Relaxed structures from a DFT study of an adlayer of CH3O on Al/Co-terminated CoAl(110)

They can include metastable forms and reference structures, such as a clean host or a free molecule. Learned potentials proposed many of the starting structures, and made any amorphous part.

A slab (Al32CCo32H3O), relaxed in rev-vdW-DF2 with the first 32 atoms held:
69
Lattice="9.8332 0 0 -3.2777 9.2708 0 0 0 25" pbc="T T F"
Al 0 0 6
Co 2.458 0 6
Al 4.917 0 6
Co 7.375 0 6
Co -0.819 2.318 6
Al 1.639 2.318 6
Co 4.097 2.318 6
Al 6.555 2.318 6
Al -1.639 4.635 6
Co 0.819 4.635 6
Al 3.278 4.635 6
Co 5.736 4.635 6
Co -2.458 6.953 6
Al 0 6.953 6
Co 2.458 6.953 6
Al 4.917 6.953 6
Co 0.819 1.159 8.007
Al 3.278 1.159 8.007
Co 5.736 1.159 8.007
Al 8.194 1.159 8.007
Al 0 3.477 8.007
Co 2.458 3.477 8.007
Al 4.917 3.477 8.007
Co 7.375 3.477 8.007
Co -0.819 5.794 8.007
Al 1.639 5.794 8.007
Co 4.097 5.794 8.007
Al 6.555 5.794 8.007
Al -1.639 8.112 8.007
Co 0.819 8.112 8.007
Al 3.278 8.112 8.007
Co 5.736 8.112 8.007
Al 4.912 0.003 9.991
Al 9.828 0.003 9.991
Co -0.816 2.322 10.006
Al 1.63 2.311 10.047
Co 4.084 2.322 9.995
Al 6.541 2.328 10.022
Co 0.821 4.628 10.001
Al 3.273 4.638 10.01
Co 5.728 4.646 9.995
Al 8.19 4.639 9.991
Al 0.018 6.94 10.021
Co -2.451 6.971 10.02
Co 2.466 6.954 10.001
Al 4.92 6.964 10.046
Co -0.834 9.258 10.02
Co 4.094 9.266 10.005
Co 5.668 1.143 11.933
Co 7.367 3.546 11.933
Co -0.851 5.732 11.927
Co 0.867 8.162 11.927
Co 0.669 1.132 11.978
Co 2.466 3.511 11.952
Co 4.067 5.775 11.952
Co 5.711 8.262 11.978
Al 3.23 1.181 12.105
Al 8.055 1.257 12.094
Al 4.923 3.472 12.132
Al 1.602 5.821 12.138
Al 6.519 5.832 12.105
Al -1.487 8.004 12.137
Al 0.005 3.46 12.156
Al 3.295 8.113 12.156
O -2.666 8.838 13.29
C -2.761 8.905 14.725
H 9.484 0.256 14.991
H 1.44 0.081 15.123
H 6.941 7.887 15.122

A slab (Al32CCo32H3O), relaxed in rev-vdW-DF2 with the first 32 atoms held:
69
Lattice="9.8332 0 0 -3.2777 9.2708 0 0 0 25" pbc="T T F"
Al 0 0 6
Co 2.458 0 6
Al 4.917 0 6
Co 7.375 0 6
Co -0.819 2.318 6
Al 1.639 2.318 6
Co 4.097 2.318 6
Al 6.555 2.318 6
Al -1.639 4.635 6
Co 0.819 4.635 6
Al 3.278 4.635 6
Co 5.736 4.635 6
Co -2.458 6.953 6
Al 0 6.953 6
Co 2.458 6.953 6
Al 4.917 6.953 6
Co 0.819 1.159 8.007
Al 3.278 1.159 8.007
Co 5.736 1.159 8.007
Al 8.194 1.159 8.007
Al 0 3.477 8.007
Co 2.458 3.477 8.007
Al 4.917 3.477 8.007
Co 7.375 3.477 8.007
Co -0.819 5.794 8.007
Al 1.639 5.794 8.007
Co 4.097 5.794 8.007
Al 6.555 5.794 8.007
Al -1.639 8.112 8.007
Co 0.819 8.112 8.007
Al 3.278 8.112 8.007
Co 5.736 8.112 8.007
Al 0 0.004 10.003
Co 2.453 0 9.996
Co 7.369 0.004 10.043
Al 1.637 2.32 10.02
Co 4.107 2.311 10.013
Al 6.557 2.323 10.018
Co 9.01 2.321 10.003
Al -1.635 4.643 10.008
Co 0.821 4.635 10.004
Al 3.275 4.636 10.019
Co 5.735 4.64 9.996
Al -0.005 6.947 10.009
Co -2.456 6.952 9.99
Co 2.454 6.956 10.003
Al 4.913 6.952 10.003
Al 1.634 9.268 10.018
Co 0.797 1.156 11.941
Co 5.644 1.223 11.936
Co 2.446 3.485 11.943
Co 7.385 3.507 11.918
Co -0.819 5.794 11.943
Co 4.092 5.815 11.941
Co 0.794 8.093 11.918
Co 5.775 8.085 11.895
Al 3.234 1.16 12.131
Al 4.901 3.517 12.131
Al 6.559 5.797 12.148
Al -1.64 8.108 12.148
Al 8.201 1.162 12.151
Al -0.002 3.479 12.157
Al 1.635 5.795 12.157
Al 3.277 8.104 12.152
O 6.846 0.375 13.345
C 6.583 0.561 14.761
H 5.582 0.171 14.987
H 6.628 1.634 14.988
H 7.348 0.014 15.331

A slab (Al32C2Co32H6O2), relaxed in rev-vdW-DF2 with the first 32 atoms held:
74
Lattice="9.8332 0 0 -3.2777 9.2708 0 0 0 25" pbc="T T F"
Al 0 0 6
Co 2.458 0 6
Al 4.917 0 6
Co 7.375 0 6
Co -0.819 2.318 6
Al 1.639 2.318 6
Co 4.097 2.318 6
Al 6.555 2.318 6
Al -1.639 4.635 6
Co 0.819 4.635 6
Al 3.278 4.635 6
Co 5.736 4.635 6
Co -2.458 6.953 6
Al 0 6.953 6
Co 2.458 6.953 6
Al 4.917 6.953 6
Co 0.819 1.159 8.007
Al 3.278 1.159 8.007
Co 5.736 1.159 8.007
Al 8.194 1.159 8.007
Al 0 3.477 8.007
Co 2.458 3.477 8.007
Al 4.917 3.477 8.007
Co 7.375 3.477 8.007
Co -0.819 5.794 8.007
Al 1.639 5.794 8.007
Co 4.097 5.794 8.007
Al 6.555 5.794 8.007
Al -1.639 8.112 8.007
Co 0.819 8.112 8.007
Al 3.278 8.112 8.007
Co 5.736 8.112 8.007
Al 0.005 0.006 10.016
Co 2.455 0.007 10.004
Al 1.644 2.324 10.009
Co 4.1 2.311 10.004
Al 6.55 2.312 10.016
Co 9.004 2.33 10.009
Al -1.637 4.639 10.005
Co 0.827 4.634 9.987
Al 3.272 4.624 9.992
Al 4.915 6.95 10.005
Al 0.005 6.965 9.992
Co 2.451 6.954 9.987
Al 1.634 9.265 10.009
Co 4.107 9.259 10.009
Co 5.739 4.634 10.056
Co 7.372 6.954 10.055
Co 5.714 1.136 11.922
Co 0.842 1.181 11.922
Co 7.459 3.427 11.928
Co 2.481 3.479 11.943
Co -0.753 5.794 11.874
Co 4.031 5.794 11.874
Co 0.797 8.109 11.944
Co 5.652 8.162 11.928
Al 8.194 1.159 12.118
Al 0.045 3.483 12.131
Al 3.233 8.105 12.132
Al 3.278 1.159 12.173
Al 4.906 3.468 12.159
Al 1.639 5.794 12.159
Al 6.555 5.794 12.172
Al -1.628 8.12 12.158
O 6.265 4.287 13.372
O 6.847 7.301 13.372
C 6.567 4.031 14.764
C 6.547 7.562 14.764
H 6.561 2.944 14.929
H 6.557 8.648 14.927
H 7.564 4.433 14.995
H 5.549 7.163 14.996
H 5.8 4.513 15.388
H 7.313 7.079 15.389

A slab (Al32C2Co32H6O2), relaxed in rev-vdW-DF2 with the first 32 atoms held:
74
Lattice="9.8332 0 0 -3.2777 9.2708 0 0 0 25" pbc="T T F"
Al 0 0 6
Co 2.458 0 6
Al 4.917 0 6
Co 7.375 0 6
Co -0.819 2.318 6
Al 1.639 2.318 6
Co 4.097 2.318 6
Al 6.555 2.318 6
Al -1.639 4.635 6
Co 0.819 4.635 6
Al 3.278 4.635 6
Co 5.736 4.635 6
Co -2.458 6.953 6
Al 0 6.953 6
Co 2.458 6.953 6
Al 4.917 6.953 6
Co 0.819 1.159 8.007
Al 3.278 1.159 8.007
Co 5.736 1.159 8.007
Al 8.194 1.159 8.007
Al 0 3.477 8.007
Co 2.458 3.477 8.007
Al 4.917 3.477 8.007
Co 7.375 3.477 8.007
Co -0.819 5.794 8.007
Al 1.639 5.794 8.007
Co 4.097 5.794 8.007
Al 6.555 5.794 8.007
Al -1.639 8.112 8.007
Co 0.819 8.112 8.007
Al 3.278 8.112 8.007
Co 5.736 8.112 8.007
Co 2.468 0.002 10.007
Co 7.37 0.021 10.017
Al 1.632 2.323 9.967
Co 4.098 2.308 10.007
Al 6.548 2.323 9.986
Co 8.992 2.316 10.017
Al 3.28 4.634 10.018
Co 5.746 4.638 10.007
Co 0.814 4.656 10.017
Co 7.376 6.943 10.007
Al -0.008 6.959 9.986
Co 2.437 6.951 10.017
Al 4.91 6.958 9.967
Al -3.275 9.269 10.018
Al 4.909 0.006 10.074
Al 8.186 4.641 10.074
Co 0.857 1.263 11.919
Co 2.372 3.406 11.918
Co 4.135 5.899 11.918
Co 5.65 8.041 11.918
Co 5.717 1.333 11.983
Co 7.204 3.436 11.983
Co -0.837 5.968 11.982
Co 0.648 8.072 11.983
Al 8.341 1.055 12.132
Al -0.071 3.526 12.078
Al 4.759 3.588 12.098
Al 1.785 5.691 12.132
Al -1.797 8.223 12.098
Al 3.207 8.162 12.079
Al 3.299 1.144 12.163
Al 6.577 5.779 12.162
O 7.18 1.876 13.311
O 0.624 6.512 13.311
C 7.098 1.934 14.743
C 0.539 6.565 14.743
H 6.237 2.557 15.023
H -0.344 7.156 15.022
H 6.97 0.914 15.137
H 8.027 2.376 15.138
H 0.447 5.54 15.137
H 1.451 7.039 15.139

A slab (Al32C2Co32H6O2), relaxed in rev-vdW-DF2 with the first 32 atoms held:
74
Lattice="9.8332 0 0 -3.2777 9.2708 0 0 0 25" pbc="T T F"
Al 0 0 6
Co 2.458 0 6
Al 4.917 0 6
Co 7.375 0 6
Co -0.819 2.318 6
Al 1.639 2.318 6
Co 4.097 2.318 6
Al 6.555 2.318 6
Al -1.639 4.635 6
Co 0.819 4.635 6
Al 3.278 4.635 6
Co 5.736 4.635 6
Co -2.458 6.953 6
Al 0 6.953 6
Co 2.458 6.953 6
Al 4.917 6.953 6
Co 0.819 1.159 8.007
Al 3.278 1.159 8.007
Co 5.736 1.159 8.007
Al 8.194 1.159 8.007
Al 0 3.477 8.007
Co 2.458 3.477 8.007
Al 4.917 3.477 8.007
Co 7.375 3.477 8.007
Co -0.819 5.794 8.007
Al 1.639 5.794 8.007
Co 4.097 5.794 8.007
Al 6.555 5.794 8.007
Al -1.639 8.112 8.007
Co 0.819 8.112 8.007
Al 3.278 8.112 8.007
Co 5.736 8.112 8.007
Al 0.02 0.003 10.005
Al 4.916 0.003 10.033
Co 7.368 0.001 9.99
Co -0.817 2.328 9.998
Al 1.643 2.313 9.986
Co 4.112 2.337 10.033
Al 6.556 2.319 9.975
Co 0.806 4.632 10.001
Al 3.258 4.639 10.025
Al 8.186 4.625 10.047
Al 0.001 6.95 10.008
Co 2.466 6.949 10.007
Co 7.377 6.943 10.004
Al 4.923 6.952 9.985
Co -0.809 9.266 10
Co 5.72 4.623 10.077
Co 0.886 1.183 11.937
Co 5.875 1.179 11.942
Co 2.407 3.415 11.924
Co 4.023 5.929 11.915
Co 0.795 8.085 11.947
Co 5.754 8.093 11.888
Co 7.387 3.303 11.956
Co -0.8 5.823 11.956
Al 3.321 1.142 12.115
Al 8.335 1.077 12.075
Al 1.629 5.768 12.13
Al 6.628 5.765 12.132
Al 3.251 8.17 12.113
Al -0.03 3.481 12.162
Al 4.762 3.607 12.231
Al -1.648 8.127 12.152
O 5.951 2.657 13.292
O 5.243 5.263 13.368
C 6.102 2.415 14.701
C 4.974 5.687 14.722
H 4.834 6.777 14.738
H 6.859 1.631 14.844
H 5.137 2.079 15.114
H 4.058 5.19 15.073
H 6.433 3.338 15.196
H 5.828 5.415 15.361

A slab (Al32C2Co32H6O2), relaxed in rev-vdW-DF2 with the first 32 atoms held:
74
Lattice="9.8332 0 0 -3.2777 9.2708 0 0 0 25" pbc="T T F"
Al 0 0 6
Co 2.458 0 6
Al 4.917 0 6
Co 7.375 0 6
Co -0.819 2.318 6
Al 1.639 2.318 6
Co 4.097 2.318 6
Al 6.555 2.318 6
Al -1.639 4.635 6
Co 0.819 4.635 6
Al 3.278 4.635 6
Co 5.736 4.635 6
Co -2.458 6.953 6
Al 0 6.953 6
Co 2.458 6.953 6
Al 4.917 6.953 6
Co 0.819 1.159 8.007
Al 3.278 1.159 8.007
Co 5.736 1.159 8.007
Al 8.194 1.159 8.007
Al 0 3.477 8.007
Co 2.458 3.477 8.007
Al 4.917 3.477 8.007
Co 7.375 3.477 8.007
Co -0.819 5.794 8.007
Al 1.639 5.794 8.007
Co 4.097 5.794 8.007
Al 6.555 5.794 8.007
Al -1.639 8.112 8.007
Co 0.819 8.112 8.007
Al 3.278 8.112 8.007
Co 5.736 8.112 8.007
Co 2.451 0.007 10.002
Al 4.894 0.008 10.037
Co 7.368 0.007 10.002
Al 9.81 0.008 10.037
Al 1.63 2.323 9.987
Co 4.089 2.322 9.998
Al 6.546 2.323 9.987
Co 9.006 2.322 9.998
Al -1.622 4.632 10.04
Al 3.295 4.632 10.04
Co 0.83 4.653 10.021
Co 5.747 4.653 10.022
Co 2.447 6.935 10.028
Co 7.364 6.935 10.028
Al -0.005 6.96 9.976
Al 4.911 6.96 9.976
Co 0.82 1.245 11.945
Co 5.737 1.245 11.945
Co 2.403 3.403 11.938
Co 7.319 3.403 11.938
Co -0.813 5.969 11.962
Co 4.104 5.969 11.962
Co 0.641 8.095 11.971
Co 5.558 8.095 11.971
Al 3.286 1.147 12.149
Al 8.202 1.147 12.149
Al -0.063 3.522 12.106
Al 4.854 3.522 12.106
Al 1.779 5.683 12.14
Al 6.696 5.683 12.14
Al -1.8 8.217 12.058
Al 3.117 8.217 12.058
O 0.618 6.538 13.298
O 5.536 6.538 13.298
C 0.504 6.602 14.726
C 5.424 6.604 14.726
H -0.357 7.235 14.983
H 4.556 7.228 14.984
H 0.359 5.585 15.122
H 5.29 5.586 15.124
H 1.425 7.042 15.142
H 6.341 7.054 15.139

A slab (Al32C4Co32H12O4), relaxed in rev-vdW-DF2 with the first 32 atoms held:
84
Lattice="9.8332 0 0 -3.2777 9.2708 0 0 0 25" pbc="T T F"
Al 0 0 6
Co 2.458 0 6
Al 4.917 0 6
Co 7.375 0 6
Co -0.819 2.318 6
Al 1.639 2.318 6
Co 4.097 2.318 6
Al 6.555 2.318 6
Al -1.639 4.635 6
Co 0.819 4.635 6
Al 3.278 4.635 6
Co 5.736 4.635 6
Co -2.458 6.953 6
Al 0 6.953 6
Co 2.458 6.953 6
Al 4.917 6.953 6
Co 0.819 1.159 8.007
Al 3.278 1.159 8.007
Co 5.736 1.159 8.007
Al 8.194 1.159 8.007
Al 0 3.477 8.007
Co 2.458 3.477 8.007
Al 4.917 3.477 8.007
Co 7.375 3.477 8.007
Co -0.819 5.794 8.007
Al 1.639 5.794 8.007
Co 4.097 5.794 8.007
Al 6.555 5.794 8.007
Al -1.639 8.112 8.007
Co 0.819 8.112 8.007
Al 3.278 8.112 8.007
Co 5.736 8.112 8.007
Al 0 0.003 9.991
Co 2.438 0.014 9.996
Al 4.92 0.001 9.991
Al 1.636 2.317 9.991
Co 4.118 2.303 9.996
Al 6.556 2.314 9.991
Al -1.635 4.636 9.991
Al 3.278 4.638 9.991
Co 5.716 4.65 9.996
Co -2.438 6.939 9.996
Al 0.001 6.95 9.991
Al 4.914 6.952 9.991
Co -0.821 2.319 10.066
Co 0.821 4.634 10.066
Co 2.457 6.954 10.066
Co 4.099 9.27 10.066
Co 0.884 1.113 11.924
Co 5.672 1.204 11.925
Co 2.493 3.452 11.859
Co 7.34 3.501 11.859
Co 4.162 5.749 11.925
Co -0.883 5.84 11.925
Co 0.785 8.136 11.859
Co 5.771 8.087 11.859
Al 3.278 1.159 12.116
Al 4.917 3.476 12.116
Al 6.556 5.794 12.116
Al -1.638 8.112 12.116
Al 8.195 1.159 12.184
Al 0.001 3.476 12.184
Al 1.639 5.794 12.185
Al 3.278 8.112 12.185
O 6.877 0.352 13.416
O -0.321 1.965 13.415
O 0.321 4.988 13.415
O 2.957 6.6 13.416
C 6.497 0.621 14.781
C 0.059 1.696 14.781
C -0.059 5.255 14.781
C 3.336 6.331 14.782
H 5.476 0.244 14.949
H 0.043 0.608 14.948
H 6.512 1.708 14.949
H 1.08 2.071 14.949
H -1.08 4.879 14.948
H 3.321 5.244 14.949
H 4.357 6.707 14.95
H -0.043 6.343 14.95
H 7.206 0.119 15.459
H -0.65 2.197 15.459
H 0.65 4.753 15.459
H 2.627 6.833 15.459

A slab (Al32C4Co32H12O4), relaxed in rev-vdW-DF2 with the first 32 atoms held:
84
Lattice="9.8332 0 0 -3.2777 9.2708 0 0 0 25" pbc="T T F"
Al 0 0 6
Co 2.458 0 6
Al 4.917 0 6
Co 7.375 0 6
Co -0.819 2.318 6
Al 1.639 2.318 6
Co 4.097 2.318 6
Al 6.555 2.318 6
Al -1.639 4.635 6
Co 0.819 4.635 6
Al 3.278 4.635 6
Co 5.736 4.635 6
Co -2.458 6.953 6
Al 0 6.953 6
Co 2.458 6.953 6
Al 4.917 6.953 6
Co 0.819 1.159 8.007
Al 3.278 1.159 8.007
Co 5.736 1.159 8.007
Al 8.194 1.159 8.007
Al 0 3.477 8.007
Co 2.458 3.477 8.007
Al 4.917 3.477 8.007
Co 7.375 3.477 8.007
Co -0.819 5.794 8.007
Al 1.639 5.794 8.007
Co 4.097 5.794 8.007
Al 6.555 5.794 8.007
Al -1.639 8.112 8.007
Co 0.819 8.112 8.007
Al 3.278 8.112 8.007
Co 5.736 8.112 8.007
Al 4.902 0.01 9.966
Al 9.818 0.01 9.966
Co -0.819 2.338 10.024
Al 1.627 2.326 10.037
Co 4.097 2.338 10.025
Al 6.544 2.326 10.037
Co 0.801 4.628 10.025
Al 3.263 4.646 9.966
Co 5.717 4.628 10.025
Al 8.18 4.646 9.966
Co -2.458 6.973 10.025
Al -0.012 6.961 10.037
Co 2.459 6.973 10.025
Al 4.905 6.961 10.037
Co -0.838 9.264 10.025
Co 4.078 9.264 10.025
Co 0.624 1.108 11.966
Co 5.541 1.108 11.966
Al 3.1 1.285 12.032
Al 8.016 1.284 12.032
Co 2.441 3.678 11.966
Co 7.358 3.678 11.966
Co -1.015 5.743 11.966
Co 3.902 5.743 11.966
Al 1.461 5.92 12.032
Al 6.378 5.92 12.032
Co 0.802 8.313 11.966
Co 5.719 8.313 11.966
Al 0.121 3.391 12.125
Al 5.038 3.391 12.125
Al -1.518 8.026 12.125
Al 3.399 8.026 12.125
O -1.033 4.207 13.317
O 3.884 4.207 13.317
O -2.672 8.843 13.317
O 2.245 8.842 13.317
C -1.128 4.273 14.738
C 3.789 4.274 14.738
C -2.767 8.911 14.738
C 2.148 8.91 14.738
H 9.459 0.238 15.007
H 4.552 0.252 15.007
H 2.917 4.89 15.008
H 7.837 4.894 15.008
H 1.419 0.117 15.142
H 6.342 0.1 15.144
H 3.665 3.256 15.144
H 8.575 3.256 15.143
H -0.207 4.724 15.145
H 4.707 4.731 15.144
H 2.028 7.892 15.145
H 6.965 7.891 15.146

A slab (Al32C4Co32H12O4), relaxed in rev-vdW-DF2 with the first 32 atoms held:
84
Lattice="9.8332 0 0 -3.2777 9.2708 0 0 0 25" pbc="T T F"
Al 0 0 6
Co 2.458 0 6
Al 4.917 0 6
Co 7.375 0 6
Co -0.819 2.318 6
Al 1.639 2.318 6
Co 4.097 2.318 6
Al 6.555 2.318 6
Al -1.639 4.635 6
Co 0.819 4.635 6
Al 3.278 4.635 6
Co 5.736 4.635 6
Co -2.458 6.953 6
Al 0 6.953 6
Co 2.458 6.953 6
Al 4.917 6.953 6
Co 0.819 1.159 8.007
Al 3.278 1.159 8.007
Co 5.736 1.159 8.007
Al 8.194 1.159 8.007
Al 0 3.477 8.007
Co 2.458 3.477 8.007
Al 4.917 3.477 8.007
Co 7.375 3.477 8.007
Co -0.819 5.794 8.007
Al 1.639 5.794 8.007
Co 4.097 5.794 8.007
Al 6.555 5.794 8.007
Al -1.639 8.112 8.007
Co 0.819 8.112 8.007
Al 3.278 8.112 8.007
Co 5.736 8.112 8.007
Co 7.364 0.007 10.019
Co -0.802 2.316 9.99
Al 1.638 2.313 9.978
Al 6.557 2.329 10.001
Al -1.636 4.646 9.977
Co 0.817 4.637 9.967
Al 3.282 4.638 9.978
Al -0.01 6.947 9.977
Co 2.466 6.937 9.99
Al 4.916 6.958 10.021
Al 1.628 9.265 10.001
Al 6.55 9.269 10.022
Co 2.446 -0.001 10.062
Co 4.095 2.319 10.074
Co 5.732 4.647 10.062
Co 7.359 6.964 10.07
Co 2.403 3.515 11.835
Co 5.789 1.121 11.916
Co 0.746 1.26 11.907
Co 7.41 3.519 11.874
Co -0.818 5.793 11.894
Co 3.977 5.829 11.907
Co 0.791 8.065 11.874
Co 5.616 8.197 11.94
Al 8.18 1.222 12.107
Al -0.021 3.531 12.122
Al 1.581 5.796 12.122
Al 3.213 8.104 12.107
Al 3.279 1.14 12.177
Al 4.934 3.482 12.177
Al 6.562 5.782 12.234
Al -1.625 8.109 12.235
O 1.904 0.53 13.414
O 4.573 1.981 13.41
O 5.049 4.98 13.415
O 6.814 7.348 13.392
C 1.626 1.069 14.724
H 1.858 2.146 14.721
H 3.505 4.481 14.714
C 4.442 5.059 14.722
C 5.005 1.677 14.755
C 6.748 7.392 14.835
H 4.997 0.585 14.891
H 6.029 2.055 14.891
H 0.56 0.942 14.956
H 4.204 6.106 14.955
H 5.892 8.006 15.147
H 6.644 6.37 15.222
H -2.15 7.815 15.226
H 2.247 0.547 15.471
H 4.323 2.155 15.475
H 5.139 4.648 15.472

A slab (Al32C4Co32H12O4), relaxed in rev-vdW-DF2 with the first 32 atoms held:
84
Lattice="9.8332 0 0 -3.2777 9.2708 0 0 0 25" pbc="T T F"
Al 0 0 6
Co 2.458 0 6
Al 4.917 0 6
Co 7.375 0 6
Co -0.819 2.318 6
Al 1.639 2.318 6
Co 4.097 2.318 6
Al 6.555 2.318 6
Al -1.639 4.635 6
Co 0.819 4.635 6
Al 3.278 4.635 6
Co 5.736 4.635 6
Co -2.458 6.953 6
Al 0 6.953 6
Co 2.458 6.953 6
Al 4.917 6.953 6
Co 0.819 1.159 8.007
Al 3.278 1.159 8.007
Co 5.736 1.159 8.007
Al 8.194 1.159 8.007
Al 0 3.477 8.007
Co 2.458 3.477 8.007
Al 4.917 3.477 8.007
Co 7.375 3.477 8.007
Co -0.819 5.794 8.007
Al 1.639 5.794 8.007
Co 4.097 5.794 8.007
Al 6.555 5.794 8.007
Al -1.639 8.112 8.007
Co 0.819 8.112 8.007
Al 3.278 8.112 8.007
Co 5.736 8.112 8.007
Al 4.917 0.006 9.96
Al 9.827 0.009 9.977
Al 1.612 2.313 10.003
Co 4.098 2.317 9.979
Al 6.537 2.322 10.011
Co 9.004 2.325 10.006
Al 3.267 4.643 9.973
Al 8.184 4.636 9.989
Co 5.715 4.652 10.001
Co -2.436 6.964 10.032
Al 0.024 6.958 10.036
Al 4.932 6.962 10.037
Co -0.833 9.258 10.012
Co 4.085 9.25 10.036
Co 0.812 4.646 10.061
Co 2.469 6.966 10.087
Co 5.575 1.158 11.941
Co 2.47 3.486 11.856
Co 7.349 3.522 11.917
Co 4.137 5.672 11.925
Co -0.938 5.791 11.933
Co 0.823 8.31 11.932
Co 0.651 1.16 11.976
Al 3.123 1.245 12.04
Co 5.724 8.285 11.958
Al 8.04 1.252 12.068
Al 4.925 3.43 12.102
Al 6.508 5.837 12.09
Al -1.513 8.053 12.123
Al -0.006 3.446 12.155
Al 1.55 5.83 12.169
Al 3.408 8 12.208
O -2.678 8.869 13.31
O 2.231 8.937 13.296
O 0.246 4.962 13.394
O 2.915 6.307 13.411
C 3.265 5.857 14.73
C -2.757 8.929 14.733
C 2.093 9.171 14.698
H 3.26 4.756 14.757
C -0.144 5.148 14.769
H 4.605 0.675 14.855
H -1.169 4.775 14.902
H 9.488 0.277 15.016
H -0.113 6.223 15.007
H 4.278 6.218 14.968
H 1.444 0.11 15.132
H 6.334 0.247 15.108
H 6.953 7.909 15.135
H 1.781 8.242 15.2
H 0.55 4.59 15.418
H 2.545 6.253 15.464

A slab (Al32C6Co32H18O6), relaxed in rev-vdW-DF2 with the first 32 atoms held:
94
Lattice="9.8332 0 0 -3.2777 9.2708 0 0 0 25" pbc="T T F"
Al 0 0 6
Co 2.458 0 6
Al 4.917 0 6
Co 7.375 0 6
Co -0.819 2.318 6
Al 1.639 2.318 6
Co 4.097 2.318 6
Al 6.555 2.318 6
Al -1.639 4.635 6
Co 0.819 4.635 6
Al 3.278 4.635 6
Co 5.736 4.635 6
Co -2.458 6.953 6
Al 0 6.953 6
Co 2.458 6.953 6
Al 4.917 6.953 6
Co 0.819 1.159 8.007
Al 3.278 1.159 8.007
Co 5.736 1.159 8.007
Al 8.194 1.159 8.007
Al 0 3.477 8.007
Co 2.458 3.477 8.007
Al 4.917 3.477 8.007
Co 7.375 3.477 8.007
Co -0.819 5.794 8.007
Al 1.639 5.794 8.007
Co 4.097 5.794 8.007
Al 6.555 5.794 8.007
Al -1.639 8.112 8.007
Co 0.819 8.112 8.007
Al 3.278 8.112 8.007
Co 5.736 8.112 8.007
Al 0.01 0.006 9.947
Co 2.46 0.011 10.048
Al 4.916 0.004 9.959
Co 7.365 0.015 10.015
Al 1.635 2.331 10.005
Al 6.547 2.317 9.993
Co 9.009 2.304 10.048
Al 3.275 4.646 10.026
Al 8.19 4.636 10.005
Co 0.809 4.65 10.02
Co 2.468 6.948 9.987
Al 4.907 6.944 9.972
Al -0.01 6.96 9.979
Co 4.081 2.317 10.06
Co 5.736 4.643 10.063
Co 7.369 6.942 10.076
Co 0.818 8.143 11.832
Co 5.713 8.165 11.778
Co 0.72 1.184 11.861
Co 5.618 1.182 11.872
Co 7.249 3.541 11.885
Co 2.312 3.579 11.933
Co -0.761 5.79 11.912
Co 4.035 5.921 11.95
Al -0.074 3.491 12.12
Al 4.858 3.492 12.129
Al 1.626 5.872 12.112
Al 3.247 8.154 12.08
Al 3.232 1.19 12.23
Al 8.134 1.16 12.204
Al -1.652 8.139 12.156
Al 6.54 5.812 12.285
O 6.71 0.341 13.393
O 1.844 0.388 13.407
O 8.409 2.689 13.396
O 3.502 2.818 13.405
O -1.898 6.705 13.441
O 5.2 5.538 13.596
H 5.279 7.397 14.554
C 6.152 0.37 14.715
C 1.295 0.596 14.717
C 4.974 6.351 14.75
H 1.965 9.017 14.729
H 0.366 0.009 14.81
C 8.248 2.901 14.805
C 3.351 3.154 14.798
C -1.406 6.602 14.787
H -0.403 7.057 14.836
H 1.055 1.659 14.852
H 5.883 1.401 14.987
H 7.268 3.361 15.008
H 2.318 3.476 14.994
H 4.038 3.973 15.044
H 3.903 6.35 15.008
H -1.335 5.546 15.072
H -0.785 3.569 15.164
H 8.325 1.941 15.337
H 3.592 2.272 15.413
H 3.612 9.243 15.434
H 2.025 0.275 15.479
H -2.092 7.121 15.475
H 5.556 5.953 15.602

A slab (Al32C6Co32H18O6), relaxed in rev-vdW-DF2 with the first 32 atoms held:
94
Lattice="9.8332 0 0 -3.2777 9.2708 0 0 0 25" pbc="T T F"
Al 0 0 6
Co 2.458 0 6
Al 4.917 0 6
Co 7.375 0 6
Co -0.819 2.318 6
Al 1.639 2.318 6
Co 4.097 2.318 6
Al 6.555 2.318 6
Al -1.639 4.635 6
Co 0.819 4.635 6
Al 3.278 4.635 6
Co 5.736 4.635 6
Co -2.458 6.953 6
Al 0 6.953 6
Co 2.458 6.953 6
Al 4.917 6.953 6
Co 0.819 1.159 8.007
Al 3.278 1.159 8.007
Co 5.736 1.159 8.007
Al 8.194 1.159 8.007
Al 0 3.477 8.007
Co 2.458 3.477 8.007
Al 4.917 3.477 8.007
Co 7.375 3.477 8.007
Co -0.819 5.794 8.007
Al 1.639 5.794 8.007
Co 4.097 5.794 8.007
Al 6.555 5.794 8.007
Al -1.639 8.112 8.007
Co 0.819 8.112 8.007
Al 3.278 8.112 8.007
Co 5.736 8.112 8.007
Al 4.909 0.007 10.006
Al 9.826 0.007 10.006
Al 1.627 2.321 9.98
Co 4.096 2.318 9.995
Al 6.544 2.321 9.98
Co 9.012 2.318 9.995
Al -1.638 4.646 9.968
Al 3.278 4.646 9.968
Co 0.817 4.651 10.035
Co 5.734 4.651 10.035
Al -0.008 6.951 9.993
Al 4.908 6.95 9.993
Co 2.44 0.002 10.057
Co 7.356 0.002 10.057
Co 2.456 6.952 10.062
Co 7.373 6.953 10.062
Co 2.446 3.511 11.836
Co 7.363 3.511 11.836
Co 0.689 1.29 11.929
Co 5.606 1.29 11.929
Co -0.949 5.846 11.89
Co 3.968 5.846 11.89
Co 0.686 8.181 11.863
Co 5.602 8.181 11.863
Al 3.208 1.214 12.118
Al 8.124 1.214 12.119
Al -0.044 3.529 12.087
Al 4.872 3.529 12.086
Al 1.581 5.824 12.232
Al 6.498 5.824 12.232
Al -1.716 8.168 12.237
Al 3.201 8.168 12.236
O 1.859 0.568 13.435
O 6.777 0.572 13.436
O 0.193 4.988 13.395
O 5.111 4.987 13.395
O 1.785 7.436 13.411
O 6.7 7.435 13.411
C 1.33 7.792 14.723
C 6.241 7.789 14.722
C 1.77 1.121 14.759
C 6.687 1.128 14.758
H 2.347 2.061 14.793
H 7.261 2.071 14.79
C -0.249 4.872 14.757
C 4.671 4.868 14.757
H 1.325 8.884 14.823
H 6.237 8.881 14.825
H -0.875 3.969 14.852
H 4.049 3.962 14.852
H 0.305 7.428 14.865
H 5.214 7.427 14.86
H 0.724 1.353 15.009
H 5.641 1.357 15.01
H -0.858 5.745 15.036
H 4.059 5.738 15.038
H 0.627 4.792 15.423
H 5.548 4.79 15.422
H 2.18 0.402 15.489
H 7.102 0.413 15.49
H 1.999 7.345 15.481
H 6.906 7.339 15.482
